Relaxed surfaces of IrS2 (P-1)

Miller indices refer to the conventional cell with roughly a = 3.6 Å, b = 60.3 Å, c = 6.4 Å, alpha = 116.7°, beta = 102.1°, gamma = 90.5°. A slab's termination, or an adsorbate's site, needn't be the most stable one. Unless it was free, the lattice is the bulk crystal's, which may come from another functional.

A (001) slab (42 Ir and 84 S atoms), relaxed in r2SCAN:
126
Lattice="3.5665 0 0 0.539 60.2407 0 0 0 22.8463" pbc="T T F"
S 1.168 15.357 7.236
S 1.763 21.075 7.23
S 2.362 26.783 7.242
S 2.963 32.489 7.248
S 3.565 38.195 7.249
S 0.603 43.905 7.249
S 0.58 9.626 7.314
S 1.209 49.631 7.286
S 3.595 3.909 7.43
S 3.543 18.178 7.424
S 0.574 23.889 7.432
S 1.174 29.595 7.441
S 1.775 35.301 7.444
S 2.379 41.009 7.443
S 1.821 55.368 7.408
S 2.95 12.456 7.462
S 2.984 46.724 7.454
S 3.589 52.452 7.527
S 1.821 1.026 7.635
S 2.363 6.731 7.581
S 0.607 58.183 7.628
Ir 2.906 14.577 8.565
Ir 3.502 20.285 8.552
Ir 0.534 25.993 8.563
Ir 1.135 31.7 8.57
Ir 1.738 37.408 8.571
Ir 2.342 43.115 8.571
Ir 2.947 48.823 8.598
Ir 2.317 8.864 8.656
Ir 1.173 11.409 8.716
Ir 1.766 17.116 8.664
Ir 2.363 22.823 8.668
Ir 2.963 28.531 8.679
Ir 3.565 34.238 8.683
Ir 0.601 39.945 8.682
Ir 1.206 45.652 8.688
Ir 1.811 51.362 8.746
Ir 3.56 54.529 8.709
Ir 1.759 3.132 8.76
Ir 0.589 5.699 8.841
Ir 2.402 57.087 8.873
Ir 0.574 60.234 8.852
S 1.135 13.529 9.8
S 1.73 19.223 9.778
S 2.328 24.928 9.788
S 2.929 30.637 9.796
S 3.531 36.345 9.798
S 0.568 42.052 9.797
S 1.174 47.751 9.814
S 0.55 7.827 9.901
S 1.785 53.445 9.897
S 3.564 2.056 9.987
S 2.917 10.646 10.045
S 3.51 16.335 9.983
S 0.541 22.034 9.984
S 1.141 27.742 9.995
S 1.742 33.451 10
S 2.345 39.16 10
S 2.95 44.862 10.003
S 3.555 50.554 10.048
S 2.362 59.2 9.965
S 2.335 4.907 10.157
S 0.578 56.281 10.157
S 2.204 6.831 12.69
S 4.014 58.205 12.689
S 2.793 12.558 12.798
S 3.399 18.249 12.843
S 0.437 23.952 12.847
S 1.04 29.661 12.846
S 3.432 52.466 12.802
S 2.245 0.815 12.859
S 0.42 3.912 12.881
S 0.997 9.666 12.949
S 1.641 35.37 12.851
S 2.241 41.078 12.862
S 2.838 46.777 12.863
S 2.232 55.285 12.946
S 1.608 15.361 13.033
S 2.214 21.06 13.05
S 2.818 26.766 13.048
S 1.647 49.582 13.046
S 3.42 32.475 13.05
S 0.454 38.184 13.059
S 1.052 43.889 13.068
Ir 2.208 2.878 13.994
Ir 0.38 6.025 13.973
Ir 2.193 57.413 14.005
Ir 2.789 8.582 14.138
Ir 0.971 11.75 14.1
Ir 1.61 51.703 14.13
Ir 1.023 59.98 14.087
Ir 3.401 14.289 14.249
Ir 1.576 17.46 14.159
Ir 2.181 23.166 14.165
Ir 2.784 28.873 14.163
Ir 3.385 34.581 14.167
Ir 0.419 40.289 14.178
Ir 1.016 45.996 14.182
Ir 4.031 54.248 14.19
Ir 0.44 19.997 14.275
Ir 1.044 25.704 14.275
Ir 1.647 31.411 14.276
Ir 2.248 37.119 14.283
Ir 2.847 42.826 14.294
Ir 3.442 48.535 14.282
S 0.422 1.846 15.212
S 2.175 4.929 15.218
S 2.759 10.66 15.32
S 3.986 56.381 15.265
S 0.962 7.743 15.438
S 3.365 16.388 15.392
S 0.404 22.103 15.404
S 1.007 27.81 15.402
S 1.608 33.517 15.405
S 2.208 39.223 15.415
S 2.805 44.933 15.422
S 3.399 50.656 15.384
S 2.754 59.203 15.417
S 2.202 53.486 15.532
S 1.573 13.48 15.56
S 2.179 19.207 15.597
S 2.783 24.917 15.598
S 3.386 30.623 15.598
S 0.42 36.329 15.605
S 1.019 42.037 15.616
S 1.614 47.755 15.611

A (01-1) slab (42 Ir and 84 S atoms), relaxed in r2SCAN with the first 55 atoms held:
126
Lattice="3.5665 0 0 1.8626 57.6358 0 0 0 27.8386" pbc="T T F"
S 2.97 46.629 11.411
Ir 3.567 34.087 11.52
S 4.76 49.544 11.476
S 4.11 21.801 11.745
Ir 1.737 37.252 11.681
S 2.332 24.712 11.799
Ir 4.165 39.775 12.028
S 3.566 52.329 11.953
S 1.793 55.257 12.064
Ir 2.335 42.939 12.19
S 1.142 27.49 12.253
S 2.931 30.401 12.306
Ir 4.764 45.462 12.54
S 2.273 0.42 12.577
Ir 2.934 48.627 12.711
S 1.741 33.178 12.76
S 3.53 36.088 12.813
S 0.46 3.483 12.942
S 2.243 6.38 13.072
Ir 1.793 51.149 13.072
S 2.34 38.865 13.267
S 4.129 41.775 13.322
Ir 3.535 54.307 13.281
S 1.021 9.158 13.579
S 2.814 12.057 13.663
Ir 2.371 56.839 13.68
S 2.938 44.552 13.779
S 4.727 47.46 13.838
Ir 2.243 2.327 13.984
S 1.621 14.83 14.13
S 3.41 17.738 14.19
Ir 0.411 5.45 14.288
S 3.534 50.232 14.306
S 1.761 53.131 14.389
S 2.22 20.514 14.647
Ir 2.814 7.982 14.687
S 4.009 23.424 14.701
Ir 0.989 11.14 14.896
S 4.106 55.91 14.896
S 0.46 1.17 15.026
S 2.819 26.201 15.155
S 1.041 29.112 15.209
Ir 3.415 13.663 15.258
S 2.213 4.234 15.392
Ir 1.585 16.827 15.428
S 3.417 31.889 15.662
S 1.64 34.8 15.716
Ir 4.013 19.35 15.778
S 0.989 7.032 15.904
Ir 2.183 22.515 15.941
S 2.783 9.96 16.016
S 4.016 37.577 16.169
S 2.238 40.488 16.223
Ir 1.045 25.038 16.288
Ir 2.782 28.202 16.449
S 1.862 1.142 7.374
S 3.623 4.056 7.398
S 2.404 6.852 7.813
S 0.613 9.752 7.854
S 2.978 12.535 8.298
S 1.188 15.434 8.366
Ir 0.083 0.118 8.651
Ir 1.789 3.179 8.663
S 3.558 18.212 8.828
S 1.771 21.107 8.909
Ir 0.63 5.701 8.968
Ir 2.351 8.857 9.108
Ir 1.203 11.371 9.439
S 4.144 23.879 9.366
S 2.365 26.782 9.425
S 3.727 56.676 9.514
Ir 2.927 14.529 9.611
S 3.599 2.047 9.83
S 1.175 29.565 9.873
S 2.965 32.471 9.933
Ir 1.783 17.04 9.962
S 2.381 4.813 10.222
S 0.584 7.704 10.245
Ir 3.51 20.199 10.151
S 1.776 35.252 10.379
S 3.565 38.159 10.438
Ir 2.368 22.712 10.505
S 2.948 10.475 10.685
S 1.158 13.364 10.739
Ir 4.103 25.878 10.671
S 2.374 40.94 10.887
S 4.164 43.848 10.948
Ir 2.965 28.397 11.013
S 3.527 16.134 11.201
Ir 1.136 31.566 11.178
S 1.74 19.028 11.272
S 1.587 12.747 16.496
S 3.376 15.658 16.567
S 4.615 43.273 16.695
Ir 1.646 30.724 16.791
S 2.834 46.171 16.767
S 2.185 18.441 17.02
Ir 3.383 33.893 16.956
S 3.974 21.349 17.082
S 1.642 48.943 17.217
S 3.429 51.832 17.243
Ir 2.246 36.412 17.297
S 2.784 24.13 17.53
Ir 3.982 39.58 17.463
S 3.985 57.527 17.544
S 1.006 27.038 17.59
S 2.224 54.603 17.603
Ir 2.843 42.099 17.813
S 3.384 29.819 18.036
Ir 4.579 45.265 18.004
S 0.599 2.748 18.068
S 1.607 32.725 18.096
Ir 3.438 47.784 18.348
S 3.983 35.508 18.543
Ir 5.175 50.951 18.497
S 2.205 38.412 18.603
Ir 4.025 53.482 18.776
Ir 2.198 56.632 18.807
Ir 2.36 1.632 18.933
S 4.582 41.189 19.055
S 2.801 44.089 19.136
S 1.61 46.88 19.595
S 3.396 49.793 19.647
S 3.984 55.543 19.982
S 2.196 52.611 20.051
S 0.537 0.835 20.366
